Relaxed crystal structures

Li4CaAl2 (I4/mmm), relaxed in r2SCAN:
{"group": "I4/mmm", "cell": {"a": 6.897, "c": 5.589}, "sites": [["Li", "8h", 0.3028, 0.3028, 0], ["Ca", "2a", 0, 0, 0], ["Al", "4d", 0, 0.5, 0.25]]}

CaY2Al6 (I41/amd), relaxed in r2SCAN:
{"group": "I4_1/amd", "origin": 2, "cell": {"a": 5.582, "c": 23.626}, "sites": [["Ca", "4b", 0, 0.25, 0.375], ["Y", "8e", 0, 0.25, 0.0415], ["Al", "8d", 0, 0, 0.5], ["Al", "16h", 0, -0.0029, 0.1675]]}

Ca6AlSi2 (Pnma), relaxed in r2SCAN:
{"group": "Pnma", "cell": {"a": 7.392, "b": 14.935, "c": 9.29}, "sites": [["Ca", "4c", 0.0195, 0.25, 0.6923], ["Ca", "8d", 0.024, 0.577, 0.6823], ["Ca", "4c", 0.1667, 0.25, 0.0642], ["Ca", "8d", 0.1588, 0.5816, 0.0749], ["Al", "4c", 0.2449, 0.25, 0.3867], ["Si", "8d", 0.2446, 0.5837, 0.3945]]}

CaY5Al3 (Pnma), relaxed in r2SCAN:
{"group": "Pnma", "cell": {"a": 6.694, "b": 15.711, "c": 9.218}, "sites": [["Ca", "4c", 0.0051, 0.25, 0.7262], ["Y", "8d", 0.0077, 0.5842, 0.7292], ["Y", "4c", 0.2179, 0.25, 0.0749], ["Y", "8d", 0.2226, 0.5855, 0.0836], ["Al", "4c", 0.2354, 0.25, 0.4044], ["Al", "8d", 0.2376, 0.5796, 0.4151]]}

CaY5Al2 (I4/mmm), relaxed in r2SCAN:
{"group": "I4/mmm", "cell": {"a": 6.873, "c": 9.459}, "sites": [["Ca", "2a", 0, 0, 0], ["Y", "2b", 0, 0, 0.5], ["Al", "4c", 0, 0.5, 0], ["Y", "8f", 0.25, 0.25, 0.25]]}

CaAlSi2 (P-3m1), relaxed in r2SCANh:
{"group": "P-3m1", "cell": {"a": 4.049, "c": 11.87}, "sites": [["Ca", "2c", 0, 0, 0.1991], ["Al", "2d", "1/3", "2/3", 0.5762], ["Si", "2d", "1/3", "2/3", 0.3585], ["Si", "2d", "1/3", "2/3", 0.9675]]}

Ca3Al7Si5 (P31m), relaxed in r2SCAN:
{"group": "P31m", "cell": {"a": 7.199, "c": 7.202}, "sites": [["Ca", "3c", 0.3382, 0, 0], ["Al", "1a", 0, 0, 0.2589], ["Si", "2b", "1/3", "2/3", 0.2697], ["Al", "1a", 0, 0, 0.629], ["Al", "2b", "1/3", "2/3", 0.628], ["Al", "3c", 0.6617, 0, 0.3765], ["Si", "3c", 0.6668, 0, 0.737]]}

CaRuAl2 (Cmcm), relaxed in r2SCANh:
{"group": "Cmcm", "cell": {"a": 4.056, "b": 10.915, "c": 7.211}, "sites": [["Ca", "4c", 0, 0.4465, 0.25], ["Ru", "4c", 0, 0.7211, 0.25], ["Al", "8f", 0, 0.1708, 0.0606]]}
